Relaxed structures from a DFT study of an ordered monolayer of the thiol C10H5F17S (R-SH → RS* + H*, R = 1H,1H,2H,2H-perfluorodecyl, H* on a surface anion) on bare α-Al2O3(0001)

They can include metastable forms, forms that only their symmetry keeps from distorting, and reference structures, such as a clean host or a free molecule. Many lattices were held, and may come from another functional. Learned potentials proposed many of the starting structures, and made any amorphous part.

A slab (24 Al, 20 C, 34 F, 10 H, 36 O and 2 S atoms), relaxed in rev-vdW-DF2 with the first 15 atoms held:
126
Lattice="1.7966 12.4468 0 -4.4914 1.5559 0 0 0 42" pbc="T T F"
Al -4.49 1.556 1
Al -0.897 4.668 1
Al -1.796 9.335 1
O -1.574 0.59 1.137
O -3.192 2.625 1.137
O -0.621 3.009 1.137
O -2.472 5.258 1.137
O 0.401 5.737 1.137
O -1.519 7.677 1.137
O 1.121 8.369 1.137
O -0.498 10.404 1.137
O -2.417 12.344 1.137
Al -3.592 4.149 2.002
Al 0.001 7.261 2.002
Al -0.897 11.929 2.002
Al -1.797 2.073 2.302
Al -2.694 6.744 2.298
Al 0.9 9.858 2.3
O -0.215 1.622 3.31
O -2.195 3.67 3.293
O -3.873 5.601 3.308
O -1.121 6.291 3.301
O -3.093 8.344 3.294
O -0.28 8.714 3.3
O -2.015 10.959 3.3
O 0.505 11.448 3.294
O -1.18 13.381 3.3
Al -0.902 4.665 4.174
Al -1.796 9.341 4.177
Al -2.69 13.988 4.202
Al -3.609 4.141 4.639
Al 0.007 7.287 4.634
Al -0.895 11.928 4.633
O -1.373 0.48 5.489
O -3.35 2.534 5.519
O -0.647 3.249 5.514
O -2.284 5.124 5.519
O 0.225 5.651 5.485
O -1.537 7.9 5.487
O -3.177 9.816 5.54
O -0.655 10.304 5.495
O -2.401 12.566 5.522
Al -1.779 2.032 6.425
Al -2.691 6.706 6.383
Al 0.918 9.882 6.549
Al -1.745 9.392 6.746
Al -4.471 1.602 6.831
Al -0.868 4.741 6.781
O -0.384 1.634 7.616
O -3.848 5.848 7.629
O -1.306 6.288 7.635
O -2.934 1.182 7.686
O -2.945 8.254 7.703
O -0.28 8.917 7.667
O -2.166 10.884 7.689
O 0.677 11.385 7.705
O -2.047 3.669 7.865
Al -0.892 11.972 8.113
Al -0.07 7.322 8.304
Al -3.717 4.266 8.358
H -2.612 7.7 8.449
H -1.615 3.27 8.665
H -2.074 9.454 9.731
F -0.889 11.938 10.077
H 1.065 9.949 10.316
S 0.223 2.665 10.511
S 0.227 7.057 10.485
H -2.753 6.131 10.725
C -2.66 9.486 10.661
C -2.878 10.934 11.082
C -3.079 5.315 11.387
H -2.097 8.94 11.427
C -1.591 11.634 11.374
H -2.204 4.699 11.648
F -2.729 13.682 11.57
F -2.316 1.282 11.783
H 1.024 9.403 12.013
F -0.703 10.845 12.014
C -1.646 13.027 12.077
H 0.041 5.135 12.355
C -3.733 5.91 12.644
F -1.758 7.237 12.811
H 0.224 3.584 13.222
C -2.673 6.507 13.552
C -1.771 12.944 13.647
F -0.106 1.076 13.855
F 0.628 6.937 14.028
F -2.934 12.287 13.952
F -2.394 2.54 14.072
F -0.73 12.217 14.134
F -1.968 5.486 14.164
C -3.565 1.899 14.36
C -3.201 7.469 14.66
F -1.307 8.91 14.836
F 0.412 5.205 15.429
C -2.126 8.121 15.6
C -3.693 1.829 15.927
F 0.188 2.578 15.991
F -1.403 7.113 16.164
F 1.122 8.507 16.199
F 1.37 12.215 16.25
F -2.737 0.987 16.406
F -2.216 3.617 16.522
C -3.517 3.223 16.63
C -2.694 9.016 16.763
F -0.782 10.424 17.015
F 0.947 6.701 17.508
C -1.61 9.612 17.736
C -3.903 3.219 18.15
F -0.768 1.693 18.258
F -3.625 5.594 18.326
F -0.9 8.573 18.262
F -2.863 11.515 18.432
F -3.444 2.079 18.741
C -2.183 10.445 18.941
C -3.339 4.434 18.958
F -2.002 4.339 19.12
F -0.278 11.844 19.27
F -3.028 9.649 19.657
C -1.111 10.997 19.939
F -3.919 4.445 20.179
F -0.397 9.95 20.448
F -2.381 12.857 20.815
C -1.66 11.779 21.182
F -0.595 12.202 21.903
F -2.418 10.982 21.964

A slab (24 Al, 20 C, 34 F, 10 H, 36 O and 2 S atoms), relaxed in rev-vdW-DF2 with the first 15 atoms held:
126
Lattice="1.7966 12.4468 0 -4.4914 1.5559 0 0 0 42" pbc="T T F"
Al -4.49 1.556 1
Al -0.897 4.668 1
Al -1.796 9.335 1
O -1.574 0.59 1.137
O -3.192 2.625 1.137
O -0.621 3.009 1.137
O -2.472 5.258 1.137
O 0.401 5.737 1.137
O -1.519 7.677 1.137
O 1.121 8.369 1.137
O -0.498 10.404 1.137
O -2.417 12.344 1.137
Al -3.592 4.149 2.002
Al 0.001 7.261 2.002
Al -0.897 11.929 2.002
Al -1.795 2.078 2.301
Al -2.696 6.741 2.302
Al 0.9 9.853 2.297
O -0.219 1.621 3.307
O -2.199 3.671 3.295
O -3.882 5.598 3.301
O -1.123 6.295 3.3
O -3.091 8.339 3.297
O -0.28 8.714 3.295
O -2.005 10.956 3.302
O 0.509 11.444 3.302
O -1.176 13.38 3.3
Al -4.479 1.56 4.192
Al -0.908 4.671 4.181
Al -1.791 9.324 4.176
Al -0.002 7.256 4.641
Al -0.889 11.919 4.617
Al -3.606 4.164 4.65
O -3.371 2.532 5.52
O -0.667 3.226 5.508
O -2.3 5.138 5.533
O 0.222 5.624 5.477
O -1.505 7.908 5.522
O -3.19 9.849 5.489
O -0.67 10.291 5.521
O -2.396 12.572 5.504
O 0.408 12.912 5.503
Al -1.801 2.036 6.431
Al 0.944 9.889 6.414
Al -2.7 6.741 6.54
Al -0.008 0.039 6.826
Al -0.885 4.711 6.755
Al -1.846 9.335 6.757
O -0.422 1.595 7.636
O 0.594 4.244 7.647
O -2.94 8.245 7.634
O -2.972 1.172 7.685
O -1.3 6.203 7.657
O -0.262 8.85 7.746
O -2.182 10.873 7.674
O 0.64 11.316 7.691
O -2.079 3.617 7.842
Al -0.915 11.976 8.086
Al 0.02 7.068 8.345
Al -3.737 4.23 8.365
H -0.07 9.422 8.519
H -1.633 3.245 8.646
H -2.17 9.402 9.712
F -0.838 11.88 10.066
H 1.119 9.985 10.44
S 0.223 2.634 10.52
S 0.119 7.212 10.549
H -2.891 6.206 10.669
C -2.685 9.473 10.678
C -2.805 10.916 11.147
C -3.141 5.379 11.352
H -2.122 8.876 11.404
C -1.501 11.588 11.399
H -2.219 4.831 11.6
F -2.615 13.646 11.605
F -2.2 1.226 11.784
F -0.608 10.788 12.01
H 1.141 9.38 12.105
C -1.529 12.982 12.098
H -0.038 5.169 12.341
C -3.811 5.939 12.619
F -1.841 7.258 12.837
H 0.143 3.596 13.172
C -2.765 6.516 13.552
C -1.63 12.901 13.67
F 0.037 1.033 13.879
F -2.785 12.239 13.997
F -2.251 2.495 14.083
F 0.529 6.935 14.054
F -0.578 12.177 14.138
F -2.067 5.483 14.153
C -3.42 1.858 14.38
C -3.3 7.46 14.673
F -1.404 8.899 14.863
F 0.314 5.186 15.434
C -2.225 8.105 15.619
C -3.542 1.789 15.948
F 0.339 2.538 16.011
F -1.503 7.093 16.179
F 1.019 8.486 16.223
F 1.521 12.179 16.278
F -2.586 0.945 16.423
F -2.06 3.576 16.526
C -3.361 3.185 16.647
C -2.796 8.995 16.785
F -0.881 10.397 17.034
F 0.845 6.679 17.528
C -1.712 9.591 17.757
C -3.732 3.19 18.169
F -0.597 1.646 18.294
F -3.473 5.57 18.309
F -1.007 8.552 18.289
F -2.969 11.496 18.444
F -3.251 2.063 18.767
C -3.173 4.422 18.956
C -2.282 10.433 18.957
F -1.834 4.34 19.107
F -0.374 11.836 19.258
F -3.121 9.641 19.685
C -1.206 11 19.942
F -3.743 4.447 20.181
F -0.492 9.959 20.463
F -2.471 12.875 20.791
C -1.752 11.801 21.173
F -0.686 12.233 21.888
F -2.512 11.017 21.967

A slab (24 Al, 20 C, 34 F, 10 H, 36 O and 2 S atoms), relaxed in rev-vdW-DF2 with the first 15 atoms held:
126
Lattice="1.7966 12.4468 0 -4.4914 1.5559 0 0 0 42" pbc="T T F"
Al -4.49 1.556 1
Al -0.897 4.668 1
Al -1.796 9.335 1
O -1.574 0.59 1.137
O -3.192 2.625 1.137
O -0.621 3.009 1.137
O -2.472 5.258 1.137
O 0.401 5.737 1.137
O -1.519 7.677 1.137
O 1.121 8.369 1.137
O -0.498 10.404 1.137
O -2.417 12.344 1.137
Al -3.592 4.149 2.002
Al 0.001 7.261 2.002
Al -0.897 11.929 2.002
Al -1.796 2.071 2.304
Al -2.693 6.747 2.298
Al 0.899 9.854 2.297
O -0.213 1.625 3.313
O -2.196 3.676 3.306
O -3.873 5.602 3.324
O -1.124 6.286 3.293
O -3.097 8.333 3.299
O -0.286 8.712 3.289
O -2.008 10.958 3.29
O 0.508 11.444 3.288
O -1.176 13.383 3.297
Al -0.909 4.68 4.173
Al -1.796 9.341 4.191
Al -2.688 13.982 4.191
Al -3.602 4.148 4.65
Al 0.013 7.296 4.629
Al -0.897 11.902 4.627
O -3.348 2.534 5.522
O -0.662 3.234 5.524
O 0.175 5.646 5.507
O -1.52 7.868 5.478
O -3.161 9.832 5.483
O -0.657 10.287 5.495
O -2.394 12.561 5.514
O 0.424 12.906 5.471
O -2.291 5.147 5.575
Al -1.791 1.984 6.402
Al -2.737 6.8 6.407
Al 0.919 9.852 6.528
Al -4.473 1.564 6.815
Al -0.862 4.666 6.767
Al -1.757 9.338 6.787
O -0.406 1.593 7.596
O -3.825 5.796 7.643
O -2.909 8.212 7.602
O -0.241 8.887 7.643
O -2.934 1.167 7.677
O -2.16 10.867 7.69
O 0.68 11.363 7.692
O -1.232 6.241 7.779
O -2.037 3.688 7.93
Al -0.886 11.95 8.107
Al 0.167 7.351 8.33
Al -3.75 4.197 8.356
H -1.901 6.172 8.496
H -1.601 3.283 8.728
H -2.02 9.332 9.791
F -0.844 11.952 10.069
H 1.137 9.907 10.287
S 0.143 2.642 10.495
S 0.227 7.099 10.529
H -2.903 6.167 10.708
C -2.617 9.444 10.709
C -2.814 10.911 11.074
C -3.178 5.322 11.359
C -1.535 11.62 11.365
H -2.089 8.914 11.508
H -2.277 4.733 11.595
F -2.694 13.657 11.569
F -2.287 1.272 11.809
H 1.074 9.411 11.994
F -0.634 10.84 11.996
C -1.614 13.003 12.083
H -0.05 5.118 12.364
C -3.827 5.882 12.634
F -1.829 7.165 12.819
H 0.127 3.543 13.193
C -2.762 6.454 13.552
C -1.756 12.904 13.651
F -0.099 1.031 13.861
F -2.921 12.245 13.942
F 0.545 6.887 14.026
F -2.389 2.501 14.101
F -0.719 12.174 14.143
F -2.08 5.417 14.165
C -3.561 1.854 14.373
C -3.284 7.42 14.658
F -1.389 8.862 14.823
F 0.329 5.159 15.43
C -2.205 8.074 15.591
C -3.705 1.777 15.938
F 0.17 2.523 16.003
F -1.479 7.067 16.155
F 1.047 8.464 16.184
F 1.355 12.165 16.249
F -0.958 13.379 16.422
F -2.233 3.567 16.538
C -3.534 3.17 16.644
C -2.773 8.972 16.752
F -0.86 10.377 17.009
F 0.864 6.66 17.496
C -1.693 9.568 17.728
C -3.921 3.17 18.162
F -0.786 1.633 18.271
F -3.65 5.548 18.308
F -0.987 8.528 18.259
F -2.951 11.472 18.415
F -3.451 2.039 18.76
C -2.272 10.404 18.928
C -3.366 4.398 18.959
F -2.031 4.309 19.132
F -0.37 11.807 19.259
F -3.119 9.61 19.645
C -1.203 10.96 19.927
F -3.955 4.425 20.176
F -0.488 9.914 20.437
F -2.475 12.82 20.797
C -1.756 11.743 21.168
F -2.516 10.947 21.949
F -0.693 12.167 21.892

A slab (16 Al, 10 C, 17 F, 5 H, 24 O and 1 S atoms), relaxed in rev-vdW-DF2 with the first 10 atoms held:
73
Lattice="2.6948 7.7793 0 -4.4914 1.5559 0 0 0 42" pbc="T T F"
Al -4.49 1.556 1
Al -0.897 4.668 1
O -1.574 0.59 1.137
O -3.192 2.625 1.137
O -0.621 3.009 1.137
O -2.472 5.258 1.137
O 0.401 5.737 1.137
O -1.519 7.677 1.137
Al -3.592 4.149 2.002
Al 0.001 7.261 2.002
Al -1.795 2.075 2.3
Al -2.694 6.741 2.302
O -0.216 1.617 3.294
O -2.195 3.665 3.298
O 0.615 4.047 3.294
O -1.11 6.292 3.295
O 1.403 6.782 3.304
O -0.278 8.713 3.312
Al -0.002 0.001 4.185
Al -0.898 4.67 4.186
Al -3.585 4.16 4.63
Al 0.005 7.25 4.638
O -1.382 0.489 5.531
O -3.409 2.52 5.52
O -0.622 3.198 5.481
O -2.269 5.148 5.485
O 0.234 5.628 5.512
O -1.515 7.874 5.523
Al -1.829 2.102 6.415
Al -2.687 6.709 6.518
Al -0.875 4.633 6.778
Al -1.769 9.284 6.788
O -2.007 3.513 7.622
O 0.648 4.201 7.633
O -2.913 1.109 7.679
O -1.289 6.15 7.705
O 1.589 6.685 7.728
O -0.317 1.55 7.764
Al -0.01 7.224 8.083
Al -3.417 4.231 8.33
H -0.905 1.45 8.545
H -0.187 4.998 9.648
H 1.504 5.248 10.118
F -0.072 7.395 10.111
S -3.364 3.942 10.536
C 0.488 5.103 10.515
C 0.056 6.364 11.194
C 0.363 3.833 11.356
H -0.702 3.63 11.533
F 2.201 7.248 11.544
F -1.176 6.279 11.74
F -2.336 1.461 12.017
C 1.048 6.995 12.224
H 0.875 3.923 12.322
C 0.601 8.299 12.969
F 1.27 6.033 13.177
F 0.114 1.308 13.335
F -1.762 3.361 13.7
F -0.545 8.021 13.661
C -1.055 1.098 14
C -1.477 2.455 14.679
F 0.744 3.312 14.881
F 1.829 7.955 14.988
F -1.03 5.376 15.222
F -2.59 2.22 15.432
C -0.391 3.103 15.613
C -0.789 4.487 16.231
F 1.418 5.421 16.487
F -0.131 2.24 16.635
F -1.914 4.324 16.985
C 0.278 5.158 17.16
F -0.236 6.328 17.604
F 0.557 4.38 18.227

A slab (16 Al, 10 C, 17 F, 5 H, 24 O and 1 S atoms), relaxed in rev-vdW-DF2 with the first 10 atoms held:
73
Lattice="2.6948 7.7793 0 -4.4914 1.5559 0 0 0 42" pbc="T T F"
Al -4.49 1.556 1
Al -0.897 4.668 1
O -1.574 0.59 1.137
O -3.192 2.625 1.137
O -0.621 3.009 1.137
O -2.472 5.258 1.137
O 0.401 5.737 1.137
O -1.519 7.677 1.137
Al -3.592 4.149 2.002
Al 0.001 7.261 2.002
Al -1.796 2.074 2.3
Al 1.796 5.187 2.301
O -0.213 1.619 3.303
O -2.19 3.666 3.302
O 0.613 4.041 3.292
O -1.12 6.294 3.3
O 1.4 6.781 3.3
O -0.283 8.713 3.299
Al -0.892 4.676 4.188
Al -1.795 9.328 4.183
Al -3.587 4.148 4.623
Al -0.008 7.253 4.644
O -1.406 0.502 5.5
O -3.378 2.508 5.527
O -0.62 3.22 5.501
O -2.304 5.144 5.51
O 0.214 5.621 5.487
O -1.513 7.907 5.529
Al -1.767 2.094 6.424
Al 1.782 5.196 6.519
Al -0.928 4.675 6.785
Al 2.633 7.773 6.777
O -1.321 6.19 7.649
O -0.402 1.525 7.684
O -2.069 3.515 7.693
O 0.585 4.27 7.683
O 1.54 6.68 7.659
O -2.97 1.06 7.761
Al 0.87 2.63 8.048
Al -0.002 7.065 8.345
H -2.785 1.623 8.545
H -2.395 6.666 9.803
F 0.727 2.753 10.046
H -1.192 4.491 10.369
S -0.129 7.179 10.56
C -1.835 6.537 10.74
C -1.739 5.065 11.134
F -2.002 2.314 11.255
F -4.221 2.331 11.444
C -3.058 4.407 11.354
H -2.344 7.122 11.518
C -3.067 2.926 11.854
F 0.592 3.586 12.117
H -1.179 4.97 12.078
F -1.848 0.648 13.363
C -2.958 2.743 13.417
F -1.379 8.404 13.367
F -1.796 3.33 13.845
C -2.96 1.236 13.873
F 0.492 1.831 14.008
F 0.262 6.463 14.964
C -0.285 8.758 15.423
F -1.83 6.926 15.507
C -0.525 7.235 15.767
F -1.794 1.385 15.959
F -3.979 1.702 15.997
F -0.504 4.51 16.77
C -0.232 6.851 17.257
F 1.114 6.803 17.447
C -0.822 5.461 17.68
F -2.165 5.515 17.8
F -0.753 7.797 18.091
F -0.298 5.114 18.875

A slab (16 Al, 10 C, 17 F, 5 H, 24 O and 1 S atoms), relaxed in rev-vdW-DF2 with the first 10 atoms held:
73
Lattice="2.6948 7.7793 0 -4.4914 1.5559 0 0 0 42" pbc="T T F"
Al -4.49 1.556 1
Al -0.897 4.668 1
O -1.574 0.59 1.137
O -3.192 2.625 1.137
O -0.621 3.009 1.137
O -2.472 5.258 1.137
O 0.401 5.737 1.137
O -1.519 7.677 1.137
Al -3.592 4.149 2.002
Al 0.001 7.261 2.002
Al -1.795 2.074 2.301
Al 1.797 5.188 2.301
O -0.216 1.622 3.301
O -2.194 3.675 3.297
O 0.62 4.046 3.303
O -1.118 6.288 3.303
O 1.402 6.778 3.294
O -0.283 8.711 3.299
Al -0.899 4.666 4.179
Al -1.794 9.328 4.191
Al 0.901 2.608 4.642
Al -0.005 7.252 4.628
O -3.366 2.529 5.501
O -0.644 3.235 5.489
O -2.283 5.145 5.55
O 0.237 5.635 5.503
O -1.509 7.892 5.525
O 1.313 8.251 5.483
Al -1.788 2.032 6.379
Al -2.682 6.76 6.549
Al 0.007 0.033 6.817
Al -0.857 4.718 6.753
O -0.404 1.616 7.617
O -2.946 1.186 7.678
O -2.047 3.582 7.746
O 0.614 4.228 7.655
O -1.266 6.212 7.711
O 1.568 6.708 7.706
Al 0.005 7.316 8.104
Al 0.818 2.644 8.319
H -1.661 3.034 8.469
H -0.108 5.083 9.639
H 1.573 5.307 10.129
F -0.031 7.467 10.128
S -3.45 3.966 10.529
C 0.553 5.174 10.518
C 0.116 6.435 11.198
C 0.4 3.909 11.361
H -0.665 3.756 11.584
F 2.263 7.308 11.553
F -1.114 6.331 11.751
F -2.268 1.531 12.033
C 1.108 7.061 12.231
H 0.955 3.975 12.305
C 0.664 8.363 12.98
F 1.323 6.094 13.182
F 0.18 1.359 13.365
F -1.716 3.413 13.722
F -0.486 8.085 13.667
C -0.995 1.153 14.02
C -1.417 2.51 14.7
F 0.804 3.376 14.877
F 1.879 8.007 15.007
F -0.969 5.435 15.216
F -2.521 2.271 15.465
C -0.325 3.168 15.62
C -0.721 4.555 16.23
F 1.486 5.492 16.47
F -0.054 2.311 16.645
F -1.843 4.397 16.991
C 0.349 5.236 17.15
F -0.165 6.41 17.583
F 0.631 4.468 18.223

A slab (40 Al, 20 C, 34 F, 10 H, 60 O and 2 S atoms), relaxed in rev-vdW-DF2 with the first 25 atoms held:
166
Lattice="-9.881 7.7793 0 -2.6948 -7.7793 0 0 0 42" pbc="T T F"
Al -2.694 -7.779 1
Al -3.592 -3.111 1
Al -8.084 -1.556 1
Al -4.49 1.556 1
Al -8.982 3.112 1
O -5.887 -5.154 1.137
O -3.316 -4.77 1.137
O -7.807 -3.214 1.137
O -5.167 -2.522 1.137
O -2.294 -2.043 1.137
O -9.658 -0.966 1.137
O -6.786 -0.487 1.137
O -4.214 -0.102 1.137
O -1.574 0.59 1.137
O -11.277 1.069 1.137
O -8.705 1.453 1.137
O -6.065 2.146 1.137
O -10.557 3.702 1.137
O -7.684 4.181 1.137
O -9.604 6.121 1.137
Al -1.796 -5.186 2.002
Al -6.287 -3.63 2.002
Al -2.694 -0.518 2.002
Al -7.185 1.038 2.002
Al -8.084 5.705 2.002
Al -4.488 -5.705 2.303
Al -0.903 -2.589 2.302
Al -5.383 -1.043 2.305
Al -9.888 0.518 2.302
Al -6.281 3.637 2.299
O -2.906 -6.167 3.3
O -4.894 -4.107 3.295
O -2.076 -3.746 3.297
O -6.583 -2.155 3.313
O -3.807 -1.494 3.293
O -1.295 -0.998 3.294
O -11.062 -0.625 3.3
O -8.298 0.07 3.31
O -5.784 0.575 3.299
O -2.963 0.933 3.295
O -10.25 2.099 3.317
O -7.483 2.489 3.302
O -4.721 3.168 3.317
O -9.203 4.744 3.296
O -6.691 5.22 3.296
Al -3.589 -3.117 4.203
Al -8.114 -1.561 4.213
Al -0.005 -0.01 4.194
Al -4.449 1.543 4.207
Al -8.985 3.151 4.182
Al -7.18 1.048 4.517
Al -1.813 -5.213 4.638
Al -6.269 -3.624 4.642
Al -2.694 -0.524 4.655
Al -8.092 5.715 4.659
O -3.323 -4.572 5.507
O -7.8 -2.973 5.484
O -4.975 -2.617 5.496
O -2.455 -2.159 5.492
O -9.475 -1.075 5.502
O -4.222 0.123 5.479
O -1.387 0.462 5.545
O -11.443 0.945 5.506
O -3.394 2.516 5.511
O -10.356 3.559 5.475
O -7.874 4.047 5.5
O -9.639 6.326 5.507
O -6.966 -0.474 5.597
O -5.982 2.022 5.589
O -8.584 1.612 5.678
Al -10.785 5.139 6.429
Al -6.248 3.692 6.452
Al -4.489 -5.715 6.561
Al -5.335 -1.052 6.559
Al -9.927 0.475 6.606
Al -2.689 -7.756 6.785
Al -3.591 -3.114 6.81
Al -4.454 1.545 6.839
Al -9.05 3.151 6.814
Al -8.134 -1.592 6.867
Al -7.196 0.926 7.11
O -2.046 -3.524 7.648
O -6.566 -1.988 7.642
O -3.952 -1.577 7.645
O -9.382 4.693 7.639
O -3.072 -6.248 7.696
O -4.729 -4.22 7.691
O -11.1 -0.473 7.683
O -8.509 -0.049 7.703
O -5.618 0.457 7.666
O -2.951 1.088 7.689
O -10.142 2.023 7.694
O -7.463 2.634 7.723
O -4.885 3.106 7.661
O -6.581 5.062 7.653
O -1.169 -1.095 7.812
Al -1.816 -5.155 8.13
Al -6.287 -3.609 8.097
Al -8.081 5.696 8.3
Al -2.836 -0.499 8.41
H -0.706 -1.55 8.557
H -7.185 2.907 8.62
H -11.503 0.427 9.608
H -3.098 2.03 9.568
F -6.363 -3.441 10.038
F -1.841 -5.012 10.071
S -8.325 5.544 10.519
S -2.712 -0.645 10.648
H -9.409 -0.392 10.631
H -4.83 0.577 10.595
C -11.398 0.472 10.706
C -3.235 2.055 10.665
F -9.679 2.146 10.819
F -5.392 3.091 10.782
C -6.763 -4.526 10.996
C -10.982 1.872 11.038
H -4.931 -5.598 11.105
C -10.384 -0.611 11.089
H -12.395 0.274 11.138
C -3.855 0.719 11.087
F -1.163 -3.155 11.685
F -8.025 -2.126 11.807
F -5.854 -1.655 11.943
H -10.256 -0.684 12.178
H -4.004 0.665 12.175
C -6.547 -3.879 12.407
C -11.39 2.411 12.445
F -2.873 -5.408 12.542
C -6.881 -2.357 12.509
F -5.247 -4.051 12.773
C -10.884 3.853 12.791
F -7.615 0.28 12.987
F -9.559 3.766 13.117
F -4.643 3.197 13.28
F -10.866 1.529 13.351
F -10.272 6.474 13.433
F -2.985 -2.84 13.549
C -1.746 -3.217 13.973
C -7.084 -1.833 13.974
F -5.666 0.087 14.041
C -6.985 -0.266 14.071
F -2.651 -0.246 14.264
F -8.316 -2.229 14.413
C -0.981 -1.937 14.49
F -7.31 2.532 14.483
F -6.13 -2.381 14.782
F -1.884 -4.097 15.009
C -1.916 -0.905 15.21
F -8.988 0.276 15.242
F -4.821 -5.575 15.266
F -2.704 -7.236 15.393
C -7.63 0.332 15.368
F -9.891 5.451 15.366
C -7.211 1.818 15.643
F -2.768 -1.579 16.038
C -1.137 0.158 16.061
F -5.917 1.842 16.072
F -9.347 2.705 16.312
F -7.252 -0.429 16.437
C -1.957 1.452 16.375
C -8.071 2.551 16.722
F -3.171 1.129 16.879
F -7.537 3.775 16.938
F -0.776 -0.406 17.248
F -3.98 -5.594 17.291
F -8.061 1.859 17.884

A slab (40 Al, 20 C, 34 F, 10 H, 60 O and 2 S atoms), relaxed in rev-vdW-DF2 with the first 25 atoms held:
166
Lattice="-9.881 7.7793 0 -2.6948 -7.7793 0 0 0 42" pbc="T T F"
Al -2.694 -7.779 1
Al -3.592 -3.111 1
Al -8.084 -1.556 1
Al -4.49 1.556 1
Al -8.982 3.112 1
O -5.887 -5.154 1.137
O -3.316 -4.77 1.137
O -7.807 -3.214 1.137
O -5.167 -2.522 1.137
O -2.294 -2.043 1.137
O -9.658 -0.966 1.137
O -6.786 -0.487 1.137
O -4.214 -0.102 1.137
O -1.574 0.59 1.137
O -11.277 1.069 1.137
O -8.705 1.453 1.137
O -6.065 2.146 1.137
O -10.557 3.702 1.137
O -7.684 4.181 1.137
O -9.604 6.121 1.137
Al -1.796 -5.186 2.002
Al -6.287 -3.63 2.002
Al -2.694 -0.518 2.002
Al -7.185 1.038 2.002
Al -8.084 5.705 2.002
Al -4.492 -5.703 2.295
Al -5.403 -1.033 2.304
Al -9.871 0.519 2.303
Al -6.289 3.636 2.308
Al -10.769 5.177 2.3
O -2.938 -6.165 3.321
O -4.903 -4.126 3.286
O -2.101 -3.704 3.325
O -6.561 -2.177 3.304
O -3.789 -1.508 3.313
O -1.291 -0.989 3.314
O -11.053 -0.624 3.282
O -8.291 0.07 3.285
O -5.748 0.554 3.314
O -2.984 0.926 3.31
O -10.29 2.126 3.29
O -7.464 2.485 3.295
O -4.708 3.188 3.293
O -9.204 4.736 3.298
O -6.684 5.229 3.292
Al -3.658 -3.156 4.181
Al -8.093 -1.547 4.21
Al -12.517 -0.018 4.181
Al -4.494 1.608 4.211
Al -8.975 3.112 4.205
Al -2.688 -0.518 4.502
Al -1.793 -5.176 4.64
Al -7.187 1.053 4.641
Al -6.313 -3.615 4.673
Al -8.06 5.693 4.669
O -3.309 -4.512 5.513
O -7.823 -2.992 5.505
O -4.941 -2.604 5.5
O -9.464 -1.055 5.495
O -6.969 -0.583 5.473
O -11.475 0.969 5.471
O -8.713 1.668 5.5
O -5.851 2.018 5.511
O -3.366 2.518 5.497
O -10.381 3.608 5.489
O -7.852 4.054 5.494
O -9.624 6.355 5.497
O -4.107 0.017 5.619
O -2.451 -1.969 5.743
O -1.499 0.426 5.66
Al -5.491 -1.038 6.456
Al -9.832 0.514 6.546
Al -10.69 5.125 6.518
Al -4.527 -5.624 6.63
Al -6.285 3.659 6.575
Al -3.587 -3.162 6.84
Al -8.094 -1.582 6.846
Al -12.468 0.064 6.782
Al -8.941 3.112 6.816
Al -4.509 1.624 6.857
Al -2.673 -0.427 7.023
O -3.062 -6.208 7.646
O -6.514 -2.005 7.637
O -11.015 -0.423 7.642
O -9.324 4.677 7.63
O -4.757 -4.151 7.712
O -2.04 -3.522 7.719
O -1.106 -1.046 7.747
O -8.442 -0.024 7.682
O -5.605 0.428 7.669
O -2.98 1.142 7.695
O -10.1 2.028 7.68
O -7.439 2.662 7.695
O -4.876 3.135 7.689
O -6.548 5.131 7.699
O -3.922 -1.535 7.752
Al -7.162 1.021 8.122
Al -11.654 2.597 8.132
Al -8.073 5.743 8.289
Al -6.323 -3.612 8.354
H -4.36 -1.384 8.611
H -0.855 -1.214 8.687
H -4.466 1.518 9.796
H -9.02 3.611 9.86
F -1.992 -5.42 10.064
F -7.097 1.041 10.064
H -5.965 3.538 10.125
H -1.423 -3.074 10.395
S -8.709 5.967 10.433
S -6.35 -3.591 10.598
F -5.573 -0.476 10.748
C -4.878 1.764 10.792
C -9.199 4.232 10.751
C -5.209 3.254 10.874
C -5.983 0.786 11.031
C -10.677 4.196 11.147
C -11.211 2.796 11.326
H -4.091 1.517 11.523
F -10.253 1.871 11.526
F -3.914 -6.777 11.566
H -8.585 3.839 11.572
F -8.152 -0.909 11.662
H -5.582 3.53 11.872
F -3.407 -4.189 12.107
H -10.818 4.738 12.095
C -2.444 -5.102 12.41
C -6.717 0.807 12.422
F -7.617 1.834 12.432
C -3.1 -6.504 12.631
F -11.992 0.344 12.697
C -7.432 -0.546 12.763
F -6.454 -1.461 13.016
F -7.002 5.395 13.194
F -3.263 0.074 13.251
F -1.441 -1.181 13.414
F -5.778 1.065 13.381
F -1.836 -4.738 13.592
F -9.43 0.325 13.727
C -3.944 -6.628 13.951
C -8.412 -0.538 13.991
C -2.133 -0.151 13.985
F -4.762 -5.544 14.076
F -3.705 -2.409 14.338
C -9.017 -1.959 14.301
F -7.998 -2.831 14.56
F -9.234 4.658 14.606
F -3.088 -6.661 15.014
F -7.742 -0.103 15.102
F -7.47 3.386 15.052
C -3.757 -1.608 15.444
F -4.918 -0.898 15.422
C -2.551 -0.598 15.427
F -10.839 -0.951 15.524
C -8.206 4.453 15.482
C -7.312 5.748 15.52
F -1.472 -1.19 16.019
F -2.901 0.503 16.153
F -2.81 -3.468 16.638
F -9.769 3.101 16.647
F -4.984 -3.193 16.713
C -3.797 -2.548 16.691
F -9.281 -2.023 16.676
C -8.83 4.051 16.858
F -9.412 5.117 17.452
F -7.888 3.549 17.684
F -3.671 -1.825 17.829
